Relaxed structures from a DFT study of an N dangling bond (backed by two Si) near the interface of nitrided SiO2 on Si(001)

They can include metastable forms and reference structures, such as a clean host or a free molecule. Learned potentials proposed many of the starting structures, and made any amorphous part.

A reaction's end (H5N9O79Si169), relaxed in r2SCAN:
262
Lattice="12.1738 0 0 0 12.1738 0 0.1774 0.0424 29.7856" pbc="T T T"
O 0.768 5.768 0.122
O 4.84 9.856 0.199
Si 1.562 0.257 0.326
O 7.181 2.66 0.323
Si 10.639 11.689 0.335
Si 8.752 3.054 0.509
O 1.294 3.413 0.642
Si 4.046 5.373 0.554
Si 10.785 7.876 0.594
Si 5.781 1.932 0.668
Si 8.513 6.973 0.715
Si 3.381 9.268 0.739
Si 6.326 10.354 0.677
Si 0.088 6.331 1.548
Si 9.776 1.264 1.706
Si 1.405 2.187 1.72
Si 10.953 9.867 1.818
Si 4.853 3.662 1.922
Si 8.624 4.949 1.88
Si 3.757 7.28 1.875
Si 7.382 8.627 1.89
Si 6.125 0.064 2.013
Si 2.393 10.942 1.961
Si 11.634 1.832 3.078
Si 10.567 5.437 3.085
Si 1.841 6.746 3.125
Si 8.048 0.624 3.225
Si 3.066 2.957 3.243
Si 6.746 4.328 3.196
Si 5.561 7.928 3.229
Si 9.179 9.286 3.251
Si 0.593 10.297 3.26
Si 4.237 11.641 3.282
Si 9.86 7.32 4.446
Si 0.03 0.029 4.527
Si 7.381 2.48 4.536
Si 11.06 3.641 4.512
Si 2.426 4.872 4.484
Si 6.156 6.112 4.593
Si 1.256 8.498 4.589
Si 4.899 9.765 4.561
Si 3.703 1.243 4.682
Si 8.583 11.028 4.663
Si 1.837 0.618 5.948
Si 5.575 1.861 5.946
Si 9.213 3.079 5.888
Si 0.659 4.273 5.912
Si 4.272 5.489 5.871
Si 8.029 6.724 5.87
Si 11.603 7.915 5.921
Si 3.091 9.132 5.925
Si 6.723 10.382 5.937
Si 10.433 11.612 5.965
Si 6.141 0.025 7.306
Si 9.806 1.269 7.288
Si 1.264 2.467 7.291
Si 4.919 3.693 7.271
Si 8.604 4.908 7.262
Si 0.045 6.097 7.278
Si 3.695 7.299 7.274
Si 7.375 8.536 7.254
Si 11.022 9.751 7.288
Si 2.473 10.956 7.283
Si 7.984 0.629 8.638
Si 3.095 3.072 8.643
Si 6.754 4.314 8.62
Si 1.871 6.707 8.647
Si 5.539 7.914 8.616
Si 9.184 9.152 8.637
Si 4.3 11.581 8.639
Si 11.621 1.869 8.657
Si 10.408 5.515 8.65
Si 0.672 10.337 8.659
Si 3.686 1.234 9.987
Si 7.368 2.469 9.962
Si 11.031 3.704 10.006
Si 2.507 4.903 10.024
Si 6.152 6.123 10.02
Si 9.787 7.336 10.021
Si 1.262 8.514 10.036
Si 4.902 9.736 9.985
Si 8.578 10.971 9.999
Si 0.063 12.187 9.98
Si 5.53 1.855 11.297
Si 9.193 3.095 11.322
Si 6.731 10.347 11.33
Si 10.424 11.571 11.335
Si 1.872 0.607 11.363
Si 0.683 4.289 11.381
Si 4.327 5.544 11.404
Si 7.972 6.723 11.399
Si 11.601 7.933 11.405
Si 3.087 9.129 11.392
Si 9.839 1.262 12.621
Si 6.083 12.185 12.633
Si 1.311 2.446 12.714
Si 4.987 3.678 12.678
Si 8.588 4.875 12.744
Si 7.34 8.556 12.746
Si 2.425 10.943 12.748
Si 12.218 6.096 12.757
Si 3.712 7.361 12.828
Si 10.998 9.78 12.762
Si 7.961 0.662 13.853
Si 11.648 1.818 14.042
Si 3.189 3.058 14.016
Si 4.27 11.561 14.04
Si 6.771 4.253 14.111
Si 10.416 5.421 14.126
Si 1.829 6.738 14.147
Si 9.159 9.186 14.1
Si 5.567 7.982 14.199
Si 0.613 10.359 14.195
Si 8.528 11.136 15.308
Si 3.757 1.232 15.382
Si 7.41 2.362 15.359
Si 2.525 4.845 15.365
Si 9.788 7.293 15.378
Si 12.187 0.054 15.531
Si 11.043 3.571 15.492
Si 6.163 6.049 15.497
Si 1.182 8.528 15.602
Si 4.959 9.888 15.556
Si 5.756 1.287 16.626
Si 1.865 0.922 16.741
Si 9.365 2.416 16.674
Si 0.882 3.874 16.707
Si 4.17 5.824 16.728
Si 7.929 6.974 16.727
Si 6.619 11.229 16.699
Si 10.115 12.178 16.698
Si 3.187 8.896 16.813
Si 11.379 8.073 16.889
H 10.792 9.441 16.946
O 3.711 7.363 17.033
O 7.243 8.488 17.02
O 1.391 2.41 17.282
H 5.582 1.851 17.991
O 0.731 4.901 17.963
O 2.33 12.156 18.008
O 9.017 3.219 18.107
O 4.23 5.168 18.226
N 9.963 11.345 18.249
O 0.417 10.478 18.391
N 7.185 10.805 18.36
Si 7.04 9.101 18.525
N 3.01 9.493 18.456
Si 1.956 10.803 18.826
Si 8.41 6.685 19.023
O 5.569 8.73 19.045
Si 8.473 11.667 19.103
Si 11.192 7.467 19.245
Si 11.199 10.579 19.216
O 8.193 1.095 19.291
O 8.138 8.281 19.415
Si 8.378 2.699 19.509
Si 0.841 5.225 19.542
O 7.141 5.843 19.547
Si 4.07 8.741 19.622
Si 3.807 5.593 19.741
N 9.95 6.204 19.672
O 0.428 6.792 19.734
O 6.902 3.289 19.885
O 3.705 7.196 19.954
O 2.34 4.978 20.085
N 10.965 9.017 20.058
O 11.882 4.337 20.284
O 1.97 11.049 20.423
O 11.339 11.7 20.401
Si 6.543 4.732 20.548
O 8.759 11.15 20.619
Si 10.366 4.795 20.699
O 4.945 4.926 20.685
N 9.392 3.3 20.794
O 4.039 9.623 20.989
Si 10.086 11.672 21.433
Si 2.907 10.579 21.654
Si 10.725 9.007 21.796
O 7.331 4.994 21.941
O 9.829 0.898 22.096
O 10.497 5.342 22.24
Si 9.308 2.401 22.309
O 9.413 8.183 22.251
O 3.462 11.935 22.333
O 10.48 10.49 22.436
O 12.024 8.457 22.597
O 2.143 9.712 22.769
O 7.84 2.24 23.016
O 5.837 0.514 23.072
O 10.377 3.013 23.337
Si 7.039 5.637 23.396
Si 10.991 4.489 23.533
O 5.442 5.497 23.495
O 7.406 7.211 23.542
Si 4.306 0.34 23.567
O 0.426 4.425 23.608
Si 0.934 9.092 23.623
Si 8.723 8.153 23.729
Si 6.987 1.231 23.975
O 2.89 5.23 24.039
O 3.849 1.795 24.151
O 8.376 9.635 24.316
O 7.916 0.061 24.538
O 7.8 4.779 24.534
O 1.44 7.891 24.58
O 0.357 10.241 24.592
Si 1.558 4.626 24.733
Si 4.367 5.412 24.666
H 9.636 7.508 24.666
O 4.175 11.451 24.793
O 10.378 5.049 24.912
O 10.278 11.435 25.081
O 6.186 1.963 25.213
Si 8.721 10.992 25.151
Si 4.639 2.45 25.444
O 4.647 4.072 25.536
O 4.516 6.781 25.521
O 1.862 3.278 25.566
Si 8.984 4.623 25.641
Si 11.653 10.925 25.747
O 1.058 5.643 25.867
Si 0.891 7.222 25.95
O 5.363 9.386 25.892
O 9.057 3.133 26.228
O 11.504 7.497 26.212
Si 4.36 10.642 26.153
Si 5.268 7.855 26.469
O 0.346 12.078 26.467
O 2.976 10.005 26.716
O 8.342 10.771 26.711
O 8.725 5.655 26.84
O 6.748 7.368 26.804
N 3.77 1.991 26.889
O 11.242 9.926 26.95
Si 2.293 2.905 27.082
O 1.713 7.761 27.221
O 9.217 8.204 27.265
Si 10.812 8.431 27.329
O 4.902 11.677 27.333
O 10.815 1.564 27.447
Si 8.161 7.003 27.481
Si 9.325 2.236 27.58
Si 12.213 0.867 27.744
Si 2.864 8.733 27.732
O 1.179 1.998 27.779
O 4.307 7.975 27.774
N 8.202 1.085 27.899
O 2.369 4.225 28.048
Si 4.185 0.819 28.066
Si 8.457 11.681 28.061
H 6.266 11.074 28.301
O 9.522 3.343 28.804
O 11.363 8.092 28.798
O 2.9 0.318 28.926
O 7.064 10.887 28.87
O 9.686 11.178 29.038
O 5.243 1.456 29.09
O 7.941 6.784 29.055
H 5.14 5.62 29.187
O 2.548 9.181 29.239
N 12.319 0.075 29.315
Si 2.107 4.691 29.598

A reaction's end (H5N9O79Si169), relaxed in r2SCAN:
262
Lattice="12.1738 0 0 0 12.1738 0 0.1774 0.0424 29.7856" pbc="T T T"
O 0.747 5.772 0.133
O 4.862 9.851 0.169
O 7.216 2.596 0.309
Si 10.697 11.724 0.335
Si 1.613 0.293 0.37
Si 8.765 3.051 0.558
O 1.289 3.413 0.643
Si 4.034 5.386 0.554
Si 10.768 7.882 0.597
Si 6.361 10.368 0.61
Si 5.782 1.917 0.668
Si 8.488 6.999 0.73
Si 3.416 9.283 0.722
Si 0.076 6.343 1.56
Si 9.793 1.262 1.736
Si 1.412 2.212 1.75
Si 10.944 9.878 1.81
Si 4.855 3.667 1.905
Si 8.612 4.967 1.887
Si 3.757 7.294 1.875
Si 7.349 8.648 1.905
Si 6.105 0.039 2.003
Si 2.419 10.94 1.968
Si 11.644 1.845 3.104
Si 10.56 5.444 3.092
Si 1.84 6.759 3.125
Si 8.028 0.62 3.22
Si 6.739 4.327 3.2
Si 5.557 7.922 3.244
Si 9.166 9.289 3.247
Si 0.596 10.306 3.248
Si 3.079 2.974 3.254
Si 4.241 11.646 3.301
Si 9.857 7.331 4.448
Si 0.036 0.03 4.533
Si 7.379 2.479 4.536
Si 11.055 3.653 4.525
Si 2.43 4.887 4.489
Si 6.148 6.11 4.603
Si 1.252 8.51 4.589
Si 4.898 9.764 4.572
Si 3.701 1.25 4.691
Si 8.579 11.031 4.663
Si 9.207 3.084 5.894
Si 0.662 4.283 5.916
Si 4.27 5.493 5.884
Si 8.026 6.727 5.872
Si 11.602 7.922 5.922
Si 3.087 9.139 5.931
Si 6.723 10.384 5.943
Si 1.837 0.625 5.957
Si 5.574 1.865 5.952
Si 10.43 11.617 5.964
Si 6.141 0.028 7.31
Si 9.804 1.273 7.29
Si 1.261 2.474 7.296
Si 4.917 3.696 7.28
Si 8.601 4.913 7.266
Si 0.046 6.106 7.282
Si 3.692 7.307 7.28
Si 7.375 8.539 7.259
Si 11.02 9.757 7.29
Si 2.472 10.962 7.29
Si 7.983 0.633 8.641
Si 3.093 3.076 8.649
Si 6.752 4.319 8.625
Si 5.538 7.92 8.621
Si 9.183 9.155 8.64
Si 4.3 11.585 8.644
Si 11.618 1.875 8.661
Si 10.408 5.52 8.652
Si 1.87 6.713 8.653
Si 0.669 10.343 8.662
Si 0.06 0.019 9.983
Si 3.684 1.238 9.993
Si 7.367 2.474 9.966
Si 11.029 3.71 10.01
Si 2.506 4.907 10.029
Si 6.151 6.129 10.025
Si 9.787 7.34 10.024
Si 1.261 8.52 10.04
Si 4.902 9.741 9.99
Si 8.577 10.975 10.002
Si 5.529 1.861 11.3
Si 9.191 3.101 11.326
Si 6.731 10.352 11.335
Si 10.423 11.576 11.339
Si 1.87 0.611 11.367
Si 0.682 4.293 11.384
Si 4.326 5.549 11.408
Si 7.972 6.728 11.402
Si 11.6 7.938 11.409
Si 3.086 9.133 11.396
Si 6.082 0.017 12.637
Si 9.838 1.268 12.625
Si 1.31 2.45 12.717
Si 4.986 3.683 12.682
Si 8.587 4.879 12.748
Si 7.34 8.56 12.749
Si 12.218 6.1 12.759
Si 3.711 7.365 12.831
Si 10.997 9.785 12.765
Si 2.424 10.948 12.752
Si 7.96 0.669 13.856
Si 11.648 1.823 14.045
Si 3.188 3.063 14.02
Si 4.27 11.566 14.042
Si 6.77 4.259 14.115
Si 10.417 5.425 14.128
Si 9.159 9.191 14.103
Si 1.828 6.741 14.15
Si 5.567 7.987 14.202
Si 0.612 10.364 14.198
Si 8.526 11.141 15.31
Si 3.756 1.237 15.385
Si 7.409 2.368 15.364
Si 2.523 4.849 15.371
Si 9.789 7.296 15.379
Si 12.187 0.059 15.534
Si 11.043 3.576 15.495
Si 6.163 6.054 15.501
Si 1.181 8.532 15.601
Si 4.959 9.892 15.557
Si 5.755 1.293 16.629
Si 1.865 0.926 16.744
Si 9.365 2.421 16.678
Si 0.88 3.877 16.714
Si 4.17 5.827 16.732
Si 7.932 6.979 16.728
Si 6.617 11.234 16.701
Si 10.113 12.185 16.698
Si 3.186 8.899 16.81
Si 11.379 8.078 16.889
H 10.792 9.446 16.947
O 3.708 7.365 17.035
O 7.253 8.496 17.018
O 1.391 2.413 17.286
H 5.581 1.855 17.995
O 0.725 4.897 17.974
O 2.333 12.161 18.01
O 9.02 3.223 18.113
O 4.231 5.173 18.23
N 9.96 11.35 18.248
O 0.416 10.488 18.384
N 7.183 10.81 18.364
Si 7.042 9.105 18.524
N 3.009 9.496 18.453
Si 1.956 10.805 18.823
Si 8.412 6.691 19.025
O 5.569 8.728 19.033
Si 8.473 11.671 19.105
Si 11.194 7.473 19.244
Si 11.199 10.588 19.212
O 8.194 1.099 19.297
O 8.137 8.286 19.418
Si 8.38 2.702 19.513
Si 0.841 5.23 19.551
O 7.144 5.848 19.552
Si 4.072 8.745 19.617
Si 3.809 5.598 19.745
N 9.951 6.211 19.678
O 0.43 6.799 19.736
O 6.905 3.293 19.89
O 3.708 7.202 19.958
O 2.342 4.984 20.091
N 10.971 9.026 20.054
O 11.883 4.349 20.303
O 1.964 11.043 20.421
O 11.338 11.712 20.396
Si 6.546 4.737 20.551
O 8.76 11.153 20.62
Si 10.363 4.804 20.707
O 4.948 4.931 20.689
N 9.393 3.303 20.801
O 4.05 9.634 20.978
Si 10.087 11.678 21.431
Si 2.918 10.589 21.645
Si 10.741 9.018 21.791
O 7.34 4.994 21.944
O 9.821 0.9 22.102
O 9.433 8.189 22.248
Si 9.306 2.405 22.316
O 10.481 5.347 22.252
O 3.474 11.956 22.299
O 10.489 10.499 22.434
O 12.045 8.474 22.587
O 2.168 9.721 22.769
O 7.841 2.247 23.035
O 5.843 0.515 23.084
O 10.378 3.014 23.346
Si 7.049 5.648 23.393
Si 10.987 4.493 23.539
O 5.451 5.534 23.478
O 7.437 7.214 23.546
Si 4.304 0.329 23.559
O 0.422 4.444 23.607
Si 0.95 9.11 23.617
Si 8.746 8.165 23.726
Si 6.986 1.234 23.988
O 2.897 5.243 24.004
O 3.852 1.782 24.153
O 8.392 9.649 24.305
O 7.793 4.779 24.541
O 7.922 0.077 24.568
Si 4.37 5.436 24.642
O 1.434 7.914 24.59
O 0.368 10.273 24.566
Si 1.572 4.645 24.714
H 9.665 7.53 24.664
O 4.151 11.406 24.742
O 10.376 5.04 24.927
O 10.289 11.452 25.088
O 6.183 1.961 25.239
Si 8.734 10.997 25.154
Si 4.626 2.464 25.438
O 1.876 3.297 25.547
O 4.66 4.087 25.494
O 4.508 6.794 25.509
Si 8.975 4.639 25.648
Si 11.663 10.919 25.742
O 1.095 5.656 25.859
O 5.355 9.395 25.889
Si 0.896 7.23 25.955
Si 4.353 10.658 26.143
O 11.499 7.448 26.22
O 9.05 3.139 26.253
Si 5.258 7.869 26.465
O 0.356 12.057 26.488
O 2.972 10.009 26.713
O 8.362 10.765 26.708
O 6.736 7.363 26.796
N 3.769 2.048 26.897
O 8.709 5.649 26.86
O 11.258 9.886 26.91
Si 2.286 2.937 27.075
O 1.694 7.782 27.233
O 9.212 8.197 27.25
Si 10.81 8.405 27.319
O 4.851 11.75 27.251
O 10.794 1.488 27.477
Si 8.143 7.012 27.487
Si 9.391 2.266 27.584
O 1.149 2.026 27.736
Si 2.861 8.745 27.734
Si 12.242 0.847 27.762
H 7.262 1.347 27.782
O 4.293 7.967 27.767
N 8.228 1.05 27.853
Si 4.207 0.85 28.047
O 2.337 4.249 28.05
Si 8.439 11.551 28.123
O 9.536 3.313 28.833
O 11.342 8.088 28.798
O 9.86 11.331 28.899
O 2.945 0.417 28.971
O 5.345 1.485 29.009
O 7.292 10.853 29.026
O 7.929 6.801 29.061
H 5.119 5.626 29.179
O 2.554 9.195 29.242
N 0.21 0.11 29.345
Si 2.092 4.703 29.606

A reaction's end (H5N9O79Si169), relaxed in HSE06:
262
Lattice="12.1738 0 0 0 12.1738 0 0.1774 0.0424 29.7856" pbc="T T T"
O 0.737 5.749 0.162
O 4.875 9.831 0.19
O 7.217 2.585 0.34
Si 10.701 11.728 0.344
Si 1.612 0.293 0.379
Si 8.764 3.044 0.577
Si 4.021 5.373 0.58
Si 10.768 7.878 0.617
Si 6.368 10.36 0.627
Si 5.781 1.911 0.684
O 1.286 3.397 0.669
Si 3.425 9.27 0.732
Si 8.496 6.987 0.751
Si 0.071 6.335 1.58
Si 9.794 1.256 1.753
Si 1.41 2.199 1.774
Si 10.943 9.878 1.82
Si 4.856 3.659 1.924
Si 8.613 4.957 1.908
Si 3.753 7.285 1.894
Si 7.351 8.637 1.918
Si 6.102 0.031 2.018
Si 2.42 10.93 1.969
Si 11.642 1.837 3.122
Si 10.56 5.437 3.107
Si 1.837 6.754 3.141
Si 8.027 0.611 3.23
Si 6.738 4.319 3.215
Si 3.081 2.963 3.269
Si 5.558 7.913 3.255
Si 9.167 9.284 3.255
Si 0.597 10.299 3.254
Si 4.237 11.637 3.31
Si 0.037 0.02 4.542
Si 7.38 2.47 4.545
Si 11.057 3.646 4.537
Si 2.431 4.88 4.498
Si 9.857 7.326 4.454
Si 6.149 6.102 4.613
Si 1.251 8.505 4.598
Si 4.897 9.756 4.577
Si 3.702 1.239 4.703
Si 8.578 11.023 4.671
Si 9.208 3.077 5.9
Si 0.664 4.275 5.924
Si 4.27 5.485 5.891
Si 8.028 6.72 5.876
Si 11.601 7.916 5.927
Si 3.088 9.131 5.936
Si 6.722 10.376 5.947
Si 1.837 0.616 5.964
Si 5.576 1.856 5.959
Si 10.43 11.608 5.969
Si 6.142 0.019 7.314
Si 9.807 1.265 7.292
Si 1.263 2.466 7.3
Si 4.917 3.687 7.283
Si 8.602 4.906 7.268
Si 0.047 6.099 7.284
Si 3.693 7.299 7.283
Si 7.375 8.53 7.26
Si 11.02 9.749 7.293
Si 2.474 10.953 7.293
Si 7.986 0.625 8.64
Si 6.753 4.311 8.625
Si 5.539 7.911 8.62
Si 9.183 9.147 8.639
Si 4.302 11.576 8.645
Si 11.62 1.867 8.661
Si 3.095 3.067 8.65
Si 10.409 5.512 8.651
Si 1.871 6.704 8.652
Si 0.671 10.333 8.662
Si 3.687 1.229 9.99
Si 7.37 2.467 9.961
Si 11.032 3.703 10.006
Si 2.508 4.899 10.026
Si 6.152 6.12 10.022
Si 9.788 7.332 10.02
Si 1.262 8.51 10.036
Si 4.903 9.732 9.986
Si 8.579 10.966 9.997
Si 0.064 12.184 9.979
Si 5.532 1.852 11.294
Si 9.194 3.094 11.319
Si 6.733 10.343 11.327
Si 10.426 11.566 11.329
Si 1.873 0.602 11.36
Si 0.683 4.286 11.379
Si 4.328 5.54 11.403
Si 7.974 6.718 11.396
Si 11.601 7.928 11.402
Si 3.088 9.123 11.388
Si 9.842 1.258 12.61
Si 6.085 12.181 12.627
Si 1.314 2.442 12.707
Si 4.989 3.674 12.674
Si 8.59 4.872 12.741
Si 7.342 8.553 12.738
Si 2.426 10.937 12.741
Si 12.218 6.093 12.752
Si 3.712 7.356 12.823
Si 11 9.775 12.753
Si 7.965 0.659 13.84
Si 11.649 1.813 14.027
Si 3.192 3.053 14.008
Si 4.273 11.554 14.028
Si 6.774 4.249 14.105
Si 10.417 5.418 14.121
Si 1.828 6.734 14.139
Si 9.163 9.18 14.087
Si 5.57 7.978 14.188
Si 0.615 10.352 14.184
Si 7.414 2.354 15.346
Si 8.536 11.131 15.29
Si 3.759 1.223 15.368
Si 2.524 4.84 15.354
Si 9.788 7.293 15.37
Si 12.191 0.051 15.513
Si 11.045 3.561 15.476
Si 6.167 6.049 15.485
Si 4.965 9.881 15.541
Si 1.183 8.525 15.591
Si 5.761 1.272 16.602
Si 1.867 0.914 16.725
Si 9.369 2.404 16.658
Si 0.881 3.861 16.693
Si 4.171 5.824 16.709
Si 7.929 6.976 16.718
Si 6.629 11.217 16.675
Si 10.12 12.177 16.677
Si 3.191 8.894 16.798
Si 11.376 8.085 16.875
H 10.795 9.457 16.924
O 3.712 7.361 17.006
O 7.239 8.484 17.01
O 1.393 2.4 17.26
H 5.586 1.831 17.969
O 0.722 4.878 17.953
O 2.328 12.147 17.989
O 9.03 3.206 18.092
O 4.23 5.171 18.205
N 9.972 11.348 18.228
N 7.197 10.804 18.335
N 3.014 9.49 18.441
O 0.423 10.468 18.381
Si 7.042 9.103 18.511
Si 1.961 10.798 18.813
Si 8.413 6.687 19.013
O 5.571 8.751 19.037
Si 8.483 11.669 19.077
Si 11.189 7.468 19.228
Si 11.201 10.576 19.196
O 8.202 1.095 19.272
O 8.133 8.277 19.401
Si 8.387 2.696 19.493
Si 0.84 5.224 19.524
O 7.158 5.834 19.546
Si 4.073 8.742 19.608
Si 3.812 5.593 19.719
N 9.953 6.207 19.663
O 0.427 6.79 19.701
O 6.912 3.285 19.87
O 3.721 7.194 19.933
N 10.964 9.018 20.041
O 2.342 4.987 20.062
O 11.884 4.347 20.28
O 1.981 11.047 20.407
O 11.346 11.7 20.376
Si 6.549 4.725 20.536
O 8.769 11.154 20.591
Si 10.369 4.799 20.692
O 4.951 4.92 20.657
N 9.392 3.303 20.784
O 4.035 9.613 20.979
Si 10.092 11.678 21.402
Si 2.912 10.578 21.641
Si 10.73 9.023 21.778
O 7.323 4.979 21.938
O 9.833 0.904 22.062
O 10.495 5.331 22.238
O 9.423 8.202 22.246
Si 9.309 2.399 22.296
O 3.477 11.934 22.309
O 10.48 10.505 22.412
O 12.03 8.485 22.58
O 2.146 9.72 22.76
O 7.852 2.223 23.024
O 5.838 0.511 23.078
O 10.381 3.003 23.327
Si 7.041 5.642 23.384
Si 10.986 4.48 23.531
O 5.444 5.539 23.469
O 7.44 7.203 23.533
Si 4.306 0.311 23.565
O 0.418 4.436 23.626
Si 0.93 9.119 23.614
Si 8.737 8.166 23.723
Si 6.983 1.225 23.979
O 2.893 5.252 24.012
O 3.844 1.757 24.165
O 8.375 9.642 24.316
O 7.78 4.773 24.535
O 7.905 0.065 24.571
Si 4.371 5.433 24.638
O 1.398 7.923 24.592
O 0.355 10.284 24.562
Si 1.572 4.65 24.724
H 9.662 7.535 24.657
O 4.171 11.389 24.749
O 10.354 5.027 24.909
O 10.271 11.435 25.092
O 6.179 1.957 25.222
Si 8.716 10.989 25.163
Si 4.623 2.456 25.434
O 4.66 4.077 25.475
O 4.528 6.783 25.512
O 1.887 3.31 25.561
Si 8.96 4.635 25.642
Si 11.645 10.91 25.744
O 1.101 5.667 25.864
O 5.353 9.387 25.916
Si 0.881 7.235 25.961
O 11.485 7.425 26.243
Si 4.357 10.655 26.158
O 9.044 3.146 26.27
Si 5.254 7.859 26.481
O 0.325 12.046 26.502
O 2.978 10.01 26.727
O 8.352 10.774 26.722
O 8.691 5.65 26.846
O 6.724 7.361 26.843
N 3.778 2.056 26.905
O 11.249 9.863 26.901
Si 2.29 2.935 27.084
O 1.675 7.805 27.231
O 9.204 8.185 27.263
Si 10.8 8.392 27.333
O 4.839 11.756 27.262
O 10.797 1.51 27.493
Si 8.139 7.001 27.504
Si 9.389 2.274 27.6
O 1.156 2.009 27.721
Si 2.855 8.744 27.739
Si 12.234 0.847 27.769
H 7.267 1.35 27.805
O 4.271 7.945 27.766
N 8.232 1.054 27.869
Si 4.206 0.859 28.059
O 2.329 4.231 28.079
Si 8.443 11.556 28.137
O 11.323 8.091 28.816
O 9.525 3.313 28.853
O 9.866 11.343 28.906
O 2.947 0.437 28.989
O 5.341 1.488 29.025
O 7.957 6.774 29.078
O 7.308 10.861 29.055
H 5.101 5.62 29.204
O 2.567 9.186 29.251
N 0.21 0.119 29.355
Si 2.081 4.685 29.632
